Relaxed point defects in Zn2SiO4 (Pbca)

Each is one defect in a periodic cell, named by the atoms that it adds and removes. Nearby atoms may have rearranged, and its site needn't be the most stable one. Unless it was free, the lattice is the bulk crystal's, which may come from another functional.

O in place of one Si atom (O65Si15Zn32, charge -3, atomic moments summing to 0.9 μB), relaxed in r2SCAN:
112
Lattice="-6.1083 0 -9.6763 -6.1083 0 9.6763 -6.1083 10.9044 0" pbc="T T T"
Si -11.432 9.531 -8.503
Zn -9.59 7.149 -7.962
O -11.218 8.175 -7.594
O -9.687 5.273 -7.421
O -11.664 10.742 -7.42
O -7.098 2.734 -6.919
Zn -8.804 1.77 -6.591
Si -6.808 4.065 -5.993
Zn -11.324 10.222 -5.593
Zn -9.912 4.916 -5.506
O -5.492 3.852 -5.077
O -8.04 4.445 -4.989
O -9.688 9.402 -5.048
O -13.145 9.878 -4.999
O -12.624 6.951 -4.656
O -5.223 1.074 -4.574
O -8.686 1.543 -4.639
O -10.002 6.57 -4.526
O -6.968 7.64 -4.181
Zn -7.076 0.716 -3.972
Si -3.891 1.309 -3.675
Si -9.999 1.352 -3.681
Si -11.337 6.794 -3.666
Zn -7.522 5.845 -3.627
Zn -11.855 3.737 -3.087
Zn -9.504 9.073 -3.094
Zn -5.694 3.614 -3.003
O -4.056 2.613 -2.677
O -10.195 2.707 -2.749
O -5.906 5.403 -2.675
O -11.197 8.138 -2.711
O -9.708 0.132 -2.638
O -3.646 0.072 -2.645
O -11.663 5.596 -2.589
O -6.674 0.079 -2.181
O -7.189 2.589 -2.128
O -8.738 5.652 -2.092
O -14.24 8.122 -2.078
O -8.279 8.243 -1.874
Zn -8.794 3.725 -1.788
Zn -12.583 9.101 -1.774
Zn -6.563 9.203 -1.804
Zn -5.235 6.566 -1.325
Si -14.444 6.763 -1.172
Si -6.98 1.298 -1.131
Si -8.418 6.855 -0.999
Zn -10.152 0.596 -0.817
Zn -4.025 0.697 -0.831
Zn -11.213 6.148 -0.76
O -8.289 1.004 -0.22
O -2.178 1.094 -0.248
O -11.785 1.446 -0.21
O -5.683 1.444 -0.155
O -13.127 6.462 -0.239
O -7.013 6.589 -0.222
O -15.743 6.825 -0.205
O -9.661 6.912 0.036
O -8.585 3.896 0.169
O -2.542 3.942 0.191
O -11.23 4.299 0.171
O -5.145 4.293 0.22
O -12.696 9.38 0.205
O -6.625 9.483 0.217
O -10.109 9.87 0.207
O -16.22 9.807 0.268
Zn -13.077 4.673 0.731
Zn -6.922 4.844 0.684
Zn -14.362 10.152 0.774
Zn -8.281 10.187 0.808
Si -9.917 3.991 1.103
Si -3.867 4.081 1.155
Si -11.375 9.529 1.158
Zn -11.871 1.698 1.757
Zn -5.7 1.703 1.83
O -10.142 2.584 1.935
O -11.172 8.173 2.047
O -4.027 2.707 2.069
O -9.69 5.108 2.23
O -11.626 10.709 2.264
Zn -9.56 7.044 2.426
O -12.734 5.267 2.582
O -6.694 5.282 2.607
O -14.798 10.763 2.566
O -8.556 10.817 2.636
O -14.297 8.212 2.7
O -8.051 8.314 2.725
O -7.057 2.685 2.824
Zn -12.648 7.152 2.788
Zn -8.779 1.752 3.024
Zn -6.479 7.165 3.062
Si -14.517 9.566 3.636
Si -6.847 4.074 3.703
Si -8.311 9.601 3.706
Zn -11.371 9.942 4.103
Zn -9.994 4.783 4.16
O -9.684 6.657 4.417
O -13.257 10.006 4.54
O -5.489 3.987 4.617
O -12.056 7.692 4.611
O -8.099 4.275 4.714
O -9.606 9.484 4.68
O -5.172 1.051 5.047
O -8.739 1.494 4.997
Zn -7.027 0.796 5.567
Zn -8.247 6.233 5.557
Zn -9.667 9.032 6.623
O -6.772 0.188 7.4
O -8.602 5.592 7.383
O -11.134 8.274 7.468
O -7.133 2.751 7.597
Zn -8.828 3.742 7.892
Si -6.985 1.373 8.494

O in place of one Si atom (O65Si15Zn32, charge -5, atomic moments summing to 0.9 μB), loosely relaxed in r2SCAN:
112
Lattice="-6.1083 0 -9.6763 -6.1083 0 9.6763 -6.1083 10.9044 0" pbc="T T T"
Si -11.413 9.54 -8.483
Zn -9.61 7.161 -8.001
O -11.252 8.17 -7.576
O -9.839 5.32 -7.375
O -11.636 10.74 -7.387
O -7.132 2.701 -6.866
Zn -8.787 1.613 -6.52
Si -6.951 4.058 -5.947
Zn -11.266 10.03 -5.603
Zn -10.126 4.737 -5.509
O -13.194 9.649 -5.103
O -8.23 4.453 -5.032
O -9.591 9.23 -5.027
O -5.691 3.887 -4.935
O -5.277 0.886 -4.606
O -8.692 1.609 -4.555
O -12.592 6.846 -4.609
O -10.057 6.486 -4.541
Zn -7.219 0.449 -4.098
Zn -8.136 6.338 -4.143
Si -3.978 1.222 -3.684
Si -10.035 1.54 -3.601
Si -11.336 6.789 -3.606
Zn -9.471 9.065 -3.082
Zn -5.829 3.599 -2.972
Zn -12.061 3.82 -2.961
O -10.234 2.986 -2.808
O -3.652 0 -2.651
O -4.209 2.454 -2.654
O -11.181 8.173 -2.731
O -9.842 0.377 -2.537
O -11.469 5.619 -2.476
O -8.345 5.677 -2.287
O -6.798 0.121 -2.246
O -4.847 4.92 -2.062
O -14.131 7.98 -2.118
O -7.26 2.683 -1.995
O -8.129 8.261 -1.983
Zn -8.849 3.837 -1.763
Zn -12.666 9.149 -1.844
Zn -6.448 9.396 -1.818
Zn -5.095 6.659 -1.385
Si -7.027 1.296 -1.133
Si -14.282 6.716 -1.131
Si -8.211 6.864 -1.146
Zn -3.965 0.669 -0.844
Zn -10.125 0.59 -0.713
Zn -11.206 6.173 -0.638
O -6.845 6.578 -0.309
O -5.66 1.375 -0.25
O -15.646 6.78 -0.235
O -8.254 1.006 -0.107
O -2.185 1.083 -0.123
O -11.793 1.516 -0.132
O -9.482 6.85 -0.117
O -13.05 6.501 -0.044
O -12.656 9.426 0.127
O -8.682 4.063 0.235
O -6.543 9.56 0.156
O -10.055 9.817 0.18
O -2.675 3.938 0.282
O -11.281 4.336 0.287
O -16.182 9.798 0.319
O -5.333 3.943 0.563
Zn -6.953 4.911 0.714
Zn -13.169 4.639 0.765
Zn -8.238 10.119 0.912
Zn -14.327 10.049 0.96
Si -11.366 9.579 1.103
Si -9.976 4.078 1.234
Si -3.925 4.024 1.322
Zn -5.754 1.927 1.648
Zn -11.845 1.706 1.846
Zn -9.443 7.168 2
O -11.18 8.205 2.014
O -10.135 2.675 2.079
O -11.636 10.85 2.107
O -7.962 8.453 2.242
O -4.004 2.716 2.33
O -9.851 5.279 2.34
O -14.28 8.325 2.304
O -12.778 5.238 2.627
O -6.839 5.355 2.624
O -8.676 10.688 2.727
O -7.143 2.741 2.819
Zn -12.695 7.172 2.756
O -14.673 10.644 2.771
Zn -8.758 1.602 3.047
Zn -6.608 7.237 3.127
Si -7.025 4.134 3.705
Si -8.482 9.277 3.718
Si -14.271 9.252 3.792
Zn -11.311 10.581 3.977
Zn -10.17 4.873 4.245
O -8.886 7.587 4.152
O -13.5 7.701 4.478
O -13.077 10.07 4.635
O -5.738 4.065 4.711
O -8.308 4.38 4.655
O -9.799 9.719 4.694
O -8.806 1.528 5.04
O -5.233 1.345 5.103
Zn -7.09 0.86 5.615
O -10.3 6.17 5.669
Zn -8.267 6.274 5.684
Zn -10.298 8.142 5.693
O -11.252 8.25 7.287
O -6.824 0.319 7.454
O -8.144 5.452 7.511
O -7.267 2.842 7.756
Zn -9.211 3.882 7.92
Si -7.027 1.46 8.601

Zn in place of one Si atom (O64Si15Zn33, charge -2), loosely relaxed in r2SCAN:
112
Lattice="-6.1083 0 -9.6763 -6.1083 0 9.6763 -6.1083 10.9044 0" pbc="T T T"
Si -11.406 9.556 -8.507
Zn -9.543 7.19 -7.96
O -11.209 8.191 -7.607
O -9.715 5.316 -7.464
O -11.642 10.756 -7.42
O -7.122 2.72 -6.933
Zn -8.826 1.774 -6.631
Si -6.883 4.075 -6.01
Zn -9.99 4.835 -5.595
Zn -11.283 10.206 -5.596
O -5.568 3.894 -5.07
O -9.624 9.398 -5.052
O -8.161 4.348 -5.039
O -13.137 9.859 -5.021
O -8.71 1.512 -4.664
O -12.618 6.949 -4.685
O -5.207 1.074 -4.615
O -10.009 6.509 -4.546
Zn -7.061 0.737 -4.035
Zn -8.003 6.074 -3.876
Si -10.003 1.395 -3.677
Si -3.903 1.354 -3.686
Si -11.341 6.799 -3.679
Zn -11.882 3.744 -3.077
Zn -9.472 9.133 -3.094
Zn -5.756 3.726 -3.028
O -10.197 2.753 -2.764
O -11.164 8.158 -2.752
O -4.095 2.685 -2.735
O -5.854 5.539 -2.678
O -3.649 0.122 -2.641
O -9.736 0.198 -2.597
O -11.668 5.609 -2.601
O -6.691 0.113 -2.227
O -7.185 2.641 -2.139
O -8.724 5.667 -2.114
O -14.222 8.165 -2.092
O -8.202 8.234 -1.952
Zn -8.791 3.75 -1.812
Zn -12.55 9.141 -1.803
Zn -6.483 9.195 -1.769
Si -6.965 1.33 -1.167
Si -14.438 6.794 -1.202
Zn -5.224 6.418 -1.098
Si -8.39 6.873 -1.038
Zn -10.11 0.701 -0.758
Zn -4.005 0.681 -0.811
Zn -11.224 6.168 -0.777
O -13.127 6.49 -0.276
O -8.247 1.034 -0.213
O -2.165 1.09 -0.228
O -11.779 1.486 -0.192
O -5.654 1.488 -0.21
O -7.029 6.597 -0.188
O -15.732 6.888 -0.22
O -9.651 6.961 -0.011
O -2.555 3.98 0.148
O -8.611 3.921 0.157
O -11.235 4.347 0.172
O -5.151 4.403 0.169
O -12.673 9.411 0.167
O -6.606 9.478 0.214
O -16.209 9.839 0.24
O -10.087 9.84 0.219
Zn -13.097 4.729 0.734
Zn -6.963 4.821 0.708
Zn -14.341 10.152 0.803
Zn -8.262 10.207 0.817
Si -9.933 4.036 1.105
Si -3.873 4.126 1.11
Si -11.382 9.536 1.155
Zn -11.867 1.72 1.783
Zn -5.73 1.756 1.751
O -10.155 2.654 1.977
O -4.054 2.754 2.027
O -11.227 8.204 2.104
O -9.678 5.181 2.218
Zn -9.601 7.098 2.189
O -11.619 10.773 2.207
O -12.765 5.271 2.567
O -6.686 5.299 2.596
O -14.286 8.318 2.557
O -14.729 10.81 2.598
O -8.595 10.785 2.649
O -7.078 2.715 2.774
O -8.117 8.251 2.777
Zn -8.787 1.77 3.037
Zn -12.68 7.183 2.991
Zn -6.469 7.184 3.025
Si -14.446 9.568 3.63
Si -6.874 4.083 3.675
Si -8.335 9.577 3.729
Zn -11.285 10.213 4.048
Zn -10.025 4.715 4.091
O -13.153 9.924 4.55
O -5.549 3.982 4.624
O -9.852 6.604 4.579
O -8.148 4.31 4.657
O -9.636 9.465 4.712
O -13.001 7.219 4.842
O -8.722 1.508 5.01
O -5.197 1.098 5.068
Zn -8.226 6.218 5.521
Zn -7.06 0.731 5.598
Zn -11.339 6.952 5.751
Zn -9.584 9.178 6.729
O -11.123 8.192 7.291
O -6.74 0.172 7.432
O -8.612 5.622 7.358
O -7.148 2.736 7.586
Zn -8.836 3.754 7.851
Si -6.975 1.377 8.509

Zn in place of one Si atom (O64Si15Zn33, charge -1, atomic moments summing to 0.9 μB), relaxed in r2SCAN:
112
Lattice="-6.1083 0 -9.6763 -6.1083 0 9.6763 -6.1083 10.9044 0" pbc="T T T"
Si -11.396 9.562 -8.498
Zn -9.519 7.192 -7.907
O -11.196 8.196 -7.599
O -9.725 5.311 -7.459
O -11.626 10.769 -7.416
O -7.127 2.719 -6.92
Zn -8.83 1.764 -6.64
Si -6.912 4.085 -6.018
Zn -10.047 4.779 -5.622
Zn -11.292 10.203 -5.59
O -5.593 3.956 -5.067
O -8.202 4.354 -5.059
O -9.623 9.412 -5.039
O -13.147 9.839 -5.034
O -8.718 1.503 -4.669
O -12.635 6.952 -4.691
O -5.212 1.082 -4.617
O -10.043 6.518 -4.608
Zn -7.07 0.718 -4.048
Zn -8.174 6.115 -3.989
Si -10.009 1.382 -3.68
Si -3.904 1.363 -3.692
Si -11.354 6.812 -3.698
Zn -11.885 3.733 -3.073
Zn -5.771 3.717 -3.077
Zn -9.48 9.168 -3.069
O -10.2 2.744 -2.77
O -4.094 2.711 -2.766
O -11.159 8.163 -2.768
O -3.653 0.146 -2.627
O -9.744 0.184 -2.601
O -5.808 5.524 -2.568
O -11.648 5.609 -2.629
O -6.692 0.128 -2.23
O -8.682 5.649 -2.177
O -7.17 2.669 -2.14
O -14.204 8.164 -2.087
O -8.148 8.21 -2.038
Zn -8.8 3.741 -1.819
Zn -12.54 9.155 -1.804
Zn -6.455 9.204 -1.744
Si -6.959 1.349 -1.174
Si -14.416 6.807 -1.178
Si -8.35 6.86 -1.117
Zn -5.18 6.371 -0.949
Zn -10.114 0.709 -0.766
Zn -3.999 0.709 -0.796
Zn -11.235 6.155 -0.805
O -13.1 6.503 -0.263
O -8.249 1.064 -0.224
O -2.159 1.102 -0.213
O -11.774 1.496 -0.181
O -5.654 1.507 -0.206
O -7.036 6.587 -0.198
O -15.689 6.913 -0.172
O -9.639 6.981 -0.122
O -8.633 3.948 0.15
O -2.563 3.975 0.152
O -11.247 4.355 0.162
O -5.151 4.441 0.166
O -12.68 9.423 0.169
O -6.605 9.472 0.23
O -16.203 9.851 0.244
O -10.088 9.851 0.214
Zn -13.107 4.731 0.724
Zn -6.982 4.801 0.719
Zn -14.338 10.192 0.787
Zn -8.258 10.231 0.819
Si -9.949 4.066 1.106
Si -3.876 4.127 1.114
Si -11.385 9.549 1.15
Zn -11.863 1.735 1.794
Zn -5.749 1.75 1.762
Zn -9.527 7.164 1.888
O -10.165 2.705 2.011
O -4.071 2.756 2.027
O -11.2 8.2 2.075
O -9.709 5.261 2.182
O -11.629 10.769 2.217
O -12.788 5.274 2.558
O -6.693 5.3 2.591
O -14.685 10.79 2.607
O -14.252 8.252 2.662
O -8.615 10.768 2.653
O -7.11 2.724 2.753
O -8.135 8.223 2.767
Zn -8.808 1.759 3.037
Zn -12.601 7.171 2.977
Zn -6.469 7.186 3.019
Si -6.908 4.083 3.664
Si -8.35 9.549 3.722
Si -14.436 9.557 3.654
Zn -10.046 4.767 4.04
Zn -11.277 10.215 4.052
O -5.595 3.967 4.628
O -8.193 4.326 4.629
O -13.138 9.846 4.596
O -9.645 9.43 4.714
O -9.885 6.572 4.761
O -12.888 7.066 4.873
O -8.714 1.486 5.006
O -5.206 1.086 5.067
Zn -7.06 0.702 5.61
Zn -8.2 6.187 5.565
Zn -11.328 6.893 5.914
Zn -9.56 9.168 6.727
O -11.091 8.174 7.344
O -6.737 0.171 7.449
O -8.601 5.621 7.401
O -7.148 2.738 7.592
Zn -8.841 3.746 7.856
Si -6.969 1.385 8.52

Si in place of one O atom (O63Si17Zn32, charge +2), loosely relaxed in r2SCAN:
112
Lattice="-6.1083 0 -9.6763 -6.1083 0 9.6763 -6.1083 10.9044 0" pbc="T T T"
Si -11.254 9.518 -8.52
Zn -9.48 7.149 -7.886
O -9.969 5.272 -7.551
O -11.12 8.187 -7.561
O -11.599 10.745 -7.483
O -7.079 2.753 -7.003
Zn -8.635 1.638 -6.705
Si -6.949 4.105 -6.076
Zn -10.113 4.761 -5.642
Zn -11.313 10.229 -5.618
O -5.649 3.983 -5.091
O -8.247 4.394 -5.132
O -9.661 9.472 -4.969
O -13.137 9.782 -5.038
O -8.784 1.455 -4.746
O -10.103 6.546 -4.657
O -12.688 6.938 -4.693
O -5.266 1.071 -4.496
Zn -7.159 0.662 -4.098
Zn -8.256 6.192 -4.122
Si -10.087 1.359 -3.781
Si -11.397 6.827 -3.7
Si -4.008 1.329 -3.516
Zn -6.098 3.808 -3.22
Zn -11.981 3.746 -3.078
Zn -9.542 9.183 -2.998
O -10.334 2.704 -2.877
O -11.212 8.167 -2.751
O -9.859 0.13 -2.718
O -11.642 5.606 -2.63
O -5.534 5.562 -2.641
O -3.644 0.15 -2.463
O -7.49 2.707 -2.441
O -4.406 2.686 -2.431
O -8.598 5.621 -2.289
O -6.82 0.156 -2.25
O -14.243 8.172 -2.061
O -8.122 8.183 -2.071
Zn -9.062 3.78 -1.866
Zn -6.466 9.218 -1.863
Zn -12.562 9.203 -1.762
Si -7.133 1.493 -1.364
Si -14.434 6.811 -1.157
Si -8.336 6.805 -1.193
Zn -5.22 6.573 -0.964
Zn -10.025 0.595 -0.842
Zn -11.284 6.173 -0.8
Si -5.073 2.29 -0.733
Zn -3.663 0.623 -0.463
O -11.563 1.556 -0.272
O -7.006 6.46 -0.281
O -8.242 1.158 -0.24
O -13.14 6.533 -0.216
O -15.749 6.879 -0.182
O -9.612 6.921 -0.194
O -1.811 0.938 -0.028
O -5.182 3.797 0.126
O -8.712 3.955 0.097
O -6.396 9.307 0.123
O -2.582 3.897 0.219
O -11.289 4.374 0.176
O -12.579 9.538 0.194
O -9.937 9.75 0.328
O -16.031 9.812 0.267
Zn -13.126 4.733 0.731
Zn -7.074 4.741 0.72
Zn -8.021 9.994 0.875
Zn -14.204 10.361 0.858
Si -9.989 4.075 1.116
Si -3.862 3.939 1.211
Si -11.3 9.575 1.206
Zn -11.824 1.713 1.691
Zn -9.515 7.177 1.776
O -10.182 2.748 2.074
O -11.178 8.206 2.129
O -9.73 5.295 2.178
O -4.012 2.688 2.253
O -11.559 10.76 2.302
O -6.716 5.272 2.53
O -12.849 5.338 2.551
O -8.536 10.672 2.618
O -8.105 8.144 2.734
O -14.662 10.81 2.697
O -14.275 8.201 2.79
Zn -5.558 1.679 2.922
O -7.186 2.709 2.885
Zn -12.588 7.197 3.008
Zn -6.406 7.159 3.013
Zn -8.902 1.769 3.17
Si -6.993 4.136 3.68
Si -14.474 9.545 3.722
Si -8.318 9.471 3.697
Zn -10.103 4.785 4.006
Zn -11.334 9.945 4.101
O -5.671 3.987 4.628
O -8.269 4.448 4.628
O -9.624 9.332 4.671
O -13.177 9.818 4.687
O -5.282 1.072 4.901
O -10.097 6.543 5.024
O -12.691 6.964 4.996
O -8.824 1.633 5.209
Zn -7.158 0.706 5.627
Zn -8.247 6.217 5.606
Si -11.396 6.778 5.959
Zn -9.497 9.147 6.639
O -11.178 8.075 6.991
O -6.642 0.182 7.412
O -8.582 5.606 7.435
O -7.186 2.701 7.641
Zn -8.782 3.76 7.899
Si -6.816 1.356 8.541

Si in place of one O atom (O63Si17Zn32, charge +4), loosely relaxed in r2SCAN:
112
Lattice="-6.1083 0 -9.6763 -6.1083 0 9.6763 -6.1083 10.9044 0" pbc="T T T"
Si -11.412 9.571 -8.482
Zn -9.635 7.158 -7.856
O -9.837 5.28 -7.555
O -11.24 8.205 -7.589
O -11.53 10.79 -7.4
O -7.04 2.739 -6.762
Zn -8.794 1.771 -6.602
Si -6.996 4.215 -6.073
Zn -10.192 4.754 -5.743
Zn -11.348 10.244 -5.542
O -8.315 4.429 -5.168
O -5.699 4.48 -5.029
O -9.693 9.379 -5.008
O -13.201 9.879 -4.975
O -10.197 6.55 -4.723
O -5.235 1.169 -4.618
O -8.795 1.45 -4.615
O -12.766 6.976 -4.641
O -6.576 6.915 -4.234
Zn -8.449 6.053 -4.121
Zn -7.055 0.874 -4.011
Si -3.936 1.418 -3.675
Si -11.443 6.838 -3.709
Si -10.08 1.316 -3.633
Zn -15.105 9.359 -3.194
Zn -11.802 3.776 -3.027
Zn -9.658 9.272 -3.028
O -10.234 2.636 -2.664
O -4.039 2.76 -2.731
O -11.201 8.16 -2.748
O -9.906 0.061 -2.554
O -3.727 0.203 -2.596
O -11.609 5.633 -2.616
O -5.358 5.362 -2.511
O -8.069 8.098 -2.466
O -8.529 5.559 -2.27
O -6.872 0.068 -2.209
O -7.202 2.599 -2.047
O -14.188 8.218 -2.014
Zn -5.549 3.546 -1.789
Zn -8.815 3.689 -1.829
Zn -12.475 9.173 -1.706
Si -8.263 6.825 -1.285
Si -7.037 1.256 -1.101
Si -14.374 6.859 -1.119
Zn -3.961 0.777 -0.753
Zn -11.2 6.212 -0.817
Zn -5.119 6.311 -0.821
Zn -10.099 0.866 -0.725
O -6.964 6.59 -0.343
O -9.542 7.106 -0.339
O -2.15 1.191 -0.157
O -5.683 1.487 -0.207
O -15.699 6.99 -0.177
O -8.29 1.038 -0.092
O -11.761 1.587 -0.089
O -13.08 6.602 -0.108
O -8.619 3.951 0.131
O -2.586 3.974 0.083
O -5.195 4.324 0.079
O -11.218 4.391 0.107
O -12.695 9.454 0.237
O -6.565 9.494 0.165
O -16.263 9.837 0.154
O -10.078 9.914 0.196
Zn -13.078 4.553 0.608
Zn -7.037 4.852 0.78
Zn -14.408 10.147 0.822
Zn -8.219 10.273 0.767
Si -9.929 4.124 1.074
Si -3.879 4.054 1.066
Si -11.347 9.606 1.156
Zn -9.429 7.286 1.685
Zn -5.741 1.712 1.798
Zn -11.807 1.763 1.9
O -4.046 2.709 1.995
Zn -12.751 7.156 1.961
O -11.147 8.193 1.968
O -9.691 5.406 2.058
O -10.136 2.863 2.157
O -11.607 10.75 2.296
O -12.893 5.295 2.418
O -6.658 5.28 2.617
O -8.562 10.8 2.618
O -7.118 2.697 2.741
O -8.101 8.244 2.728
O -14.473 10.646 2.733
O -14.288 8.047 2.806
Zn -8.761 1.651 3.02
Zn -6.482 7.182 3.079
Si -6.906 4.037 3.668
Si -14.477 9.376 3.745
Si -8.326 9.575 3.669
Zn -9.912 4.607 3.784
Zn -11.266 10.25 4.1
O -8.207 4.299 4.616
O -5.622 3.901 4.663
O -9.639 9.382 4.656
O -13.192 9.396 4.909
O -8.739 1.467 5.014
O -10.091 6.351 5.012
O -5.291 1.033 5.115
Si -11.447 5.796 5.629
Zn -8.26 6.098 5.598
Zn -7.077 1.101 5.821
Si -12.779 8.401 6.239
O -6.717 0.231 7.529
O -8.439 5.657 7.477
O -7.095 2.731 7.557
Zn -8.724 3.786 7.767
Zn -11.753 9.577 8.024
Si -6.949 1.44 8.602

Si in place of one O atom (O63Si17Zn32, charge +6), loosely relaxed in r2SCAN:
112
Lattice="-6.1083 0 -9.6763 -6.1083 0 9.6763 -6.1083 10.9044 0" pbc="T T T"
Si -11.476 9.507 -8.399
Zn -9.67 7.142 -7.882
O -9.803 5.253 -7.599
O -11.267 8.158 -7.503
O -11.614 10.749 -7.349
O -7.018 2.704 -6.778
Zn -8.77 1.751 -6.617
Si -6.989 4.186 -6.102
Zn -10.239 4.721 -5.828
Zn -11.46 10.259 -5.491
O -8.34 4.339 -5.217
O -5.72 4.465 -5.026
O -9.765 9.387 -5.016
O -13.285 9.867 -4.889
O -10.179 6.543 -4.738
O -5.234 1.193 -4.619
O -8.801 1.457 -4.596
O -12.746 6.972 -4.595
Zn -8.573 5.811 -4.081
Zn -7.027 1.092 -3.981
Si -7.171 8.273 -3.773
Si -3.916 1.479 -3.712
Si -11.413 6.811 -3.693
Si -10.065 1.3 -3.601
Zn -14.739 9.564 -3.233
Zn -11.8 3.753 -3.008
Zn -9.822 9.404 -3.037
O -4.019 2.846 -2.817
O -11.149 8.117 -2.701
O -3.689 0.298 -2.591
O -10.18 2.617 -2.568
O -11.514 5.594 -2.606
O -9.894 0.056 -2.504
O -5.427 5.387 -2.504
O -7.945 8.189 -2.386
O -6.887 0.01 -2.242
O -7.161 2.55 -2.151
O -8.421 5.615 -2.24
O -14.147 8.211 -2.014
Zn -5.507 3.535 -1.791
Zn -8.686 3.746 -1.843
Zn -12.434 9.111 -1.63
Si -8.189 6.843 -1.198
Si -7.017 1.222 -1.149
Si -14.345 6.857 -1.126
Zn -10.011 1.491 -0.781
Zn -11.17 6.208 -0.8
Zn -5.083 6.26 -0.789
Zn -3.966 0.77 -0.727
O -6.91 6.587 -0.264
O -9.505 7.116 -0.319
O -8.293 1.076 -0.154
O -2.152 1.123 -0.168
O -5.687 1.495 -0.246
O -15.672 6.973 -0.187
O -11.784 1.484 -0.141
O -13.048 6.596 -0.108
O -2.552 3.917 0.053
O -8.6 3.953 0.116
O -11.203 4.349 0.064
O -5.176 4.292 0.065
O -6.603 9.456 0.218
O -16.309 9.742 0.246
O -10.13 9.908 0.198
O -12.749 9.486 0.252
Zn -13.064 4.552 0.596
Zn -14.492 10.18 0.728
Zn -7.007 4.819 0.827
Zn -8.259 10.211 0.799
Si -3.843 4.015 1.035
Si -9.928 4.115 1.059
Si -11.399 9.613 1.169
Zn -9.478 7.283 1.722
Zn -5.75 1.739 1.766
Zn -11.808 1.706 1.877
Zn -12.797 7.156 1.949
O -4.028 2.68 1.976
O -11.192 8.2 1.975
O -10.141 2.811 2.071
O -9.706 5.384 2.054
O -11.674 10.776 2.289
O -12.885 5.283 2.409
O -14.596 10.675 2.648
O -7.113 2.699 2.743
O -6.631 5.259 2.653
O -8.637 10.757 2.653
O -14.342 8.051 2.807
O -8.14 8.208 2.779
Zn -8.768 1.68 2.991
Zn -6.521 7.153 3.121
Si -14.621 9.419 3.639
Si -6.902 4.018 3.698
Si -8.377 9.537 3.709
Zn -9.886 4.631 3.795
Zn -11.101 10.379 4.025
O -8.2 4.291 4.643
O -5.611 3.873 4.691
O -9.669 9.363 4.726
O -13.314 9.455 4.852
O -8.729 1.453 4.972
O -10.091 6.324 5.018
O -5.279 1.051 5.156
O -12.668 6.919 5.377
Si -11.435 5.757 5.631
Zn -8.255 6.115 5.619
Zn -7.077 1.114 5.813
O -6.716 0.084 7.494
O -7.091 2.609 7.482
O -8.389 5.637 7.485
Zn -8.672 3.766 7.741
Zn -11.355 10.087 8.375
Si -6.986 1.331 8.554

Si in place of one O atom (O63Si17Zn32, charge -2), loosely relaxed in r2SCAN:
112
Lattice="-6.1083 0 -9.6763 -6.1083 0 9.6763 -6.1083 10.9044 0" pbc="T T T"
Si -11.398 9.519 -8.523
Zn -9.489 7.241 -7.882
O -11.207 8.173 -7.584
O -11.646 10.734 -7.46
O -9.35 5.447 -7.227
O -7.085 2.705 -6.841
Zn -8.806 1.714 -6.701
Si -6.891 4.061 -5.906
Zn -10.056 4.639 -5.551
Zn -11.292 10.142 -5.621
O -13.155 9.818 -5.1
O -8.199 4.339 -4.98
O -9.613 9.374 -5.03
O -5.631 3.948 -4.898
O -8.81 1.407 -4.762
O -5.196 1.011 -4.673
O -12.698 6.911 -4.675
O -10.081 6.487 -4.6
Zn -7.079 0.791 -4.146
Zn -8.222 6.131 -4.048
Si -3.877 1.345 -3.769
Si -10.068 1.349 -3.736
Si -11.394 6.786 -3.7
O -3.944 2.82 -3.109
Zn -11.989 3.701 -3.006
Zn -9.522 9.194 -3.027
O -10.299 2.687 -2.798
Zn -5.745 3.644 -2.8
O -11.181 8.144 -2.779
O -9.854 0.105 -2.689
O -3.646 0.184 -2.624
O -7.505 2.476 -2.595
O -11.681 5.596 -2.607
O -5.551 5.624 -2.554
O -6.864 0.006 -2.354
O -8.629 5.59 -2.219
O -14.208 8.071 -2.178
O -8.145 8.15 -2.066
Zn -8.862 3.686 -1.849
Zn -12.562 9.132 -1.819
Zn -6.458 9.154 -1.81
Si -7.105 1.337 -1.409
Si -14.416 6.79 -1.147
Si -8.333 6.784 -1.136
Zn -10.174 0.649 -0.858
Zn -11.264 6.143 -0.802
Zn -5.164 6.294 -0.752
Zn -4.011 0.789 -0.744
O -8.338 1.024 -0.356
Si -5.475 2.518 -0.446
O -2.091 1.006 -0.157
O -11.749 1.498 -0.178
O -13.103 6.55 -0.206
O -7.048 6.473 -0.208
O -9.641 6.948 -0.167
O -15.682 7.085 -0.178
O -8.706 3.969 0.135
O -11.274 4.385 0.22
O -12.695 9.431 0.154
O -6.58 9.361 0.168
O -16.218 9.814 0.208
O -10.107 9.833 0.155
O -2.484 3.955 0.347
O -4.937 4.926 0.613
Zn -6.873 4.467 0.701
Zn -8.252 10.135 0.74
Zn -14.347 10.245 0.725
Zn -13.071 4.804 0.856
Si -11.391 9.573 1.126
Si -9.968 4.088 1.151
Si -3.69 4.288 1.393
Zn -11.859 1.721 1.799
Zn -5.714 1.877 1.752
Zn -9.53 7.147 1.807
O -10.17 2.715 2.049
O -11.191 8.224 2.069
O -11.62 10.82 2.166
O -9.75 5.271 2.263
O -4.021 3.011 2.402
O -6.772 5.219 2.589
O -14.701 10.717 2.57
O -8.596 10.727 2.564
O -12.666 5.266 2.697
O -14.188 8.194 2.748
O -8.137 8.167 2.721
O -7.12 2.653 2.93
Zn -8.804 1.699 2.994
Zn -6.49 7.089 2.993
Zn -12.542 7.174 3.07
Si -8.338 9.521 3.645
Si -6.962 4.068 3.73
Si -14.422 9.533 3.667
Zn -11.277 10.244 3.994
Zn -10.1 4.692 4.129
O -9.652 9.383 4.605
O -13.114 9.806 4.593
O -5.67 4.023 4.724
O -8.252 4.364 4.673
O -8.693 1.319 4.919
O -5.266 1.083 5.006
O -12.678 6.945 5.044
O -10.068 6.505 5.108
Zn -7.058 0.661 5.623
Zn -8.219 6.084 5.718
Si -11.382 6.794 6.024
Zn -9.47 9.145 6.579
O -11.171 8.168 6.926
O -6.701 0.144 7.464
O -8.603 5.51 7.556
O -7.227 2.71 7.663
Zn -9.034 3.599 8.072
Si -6.959 1.354 8.546
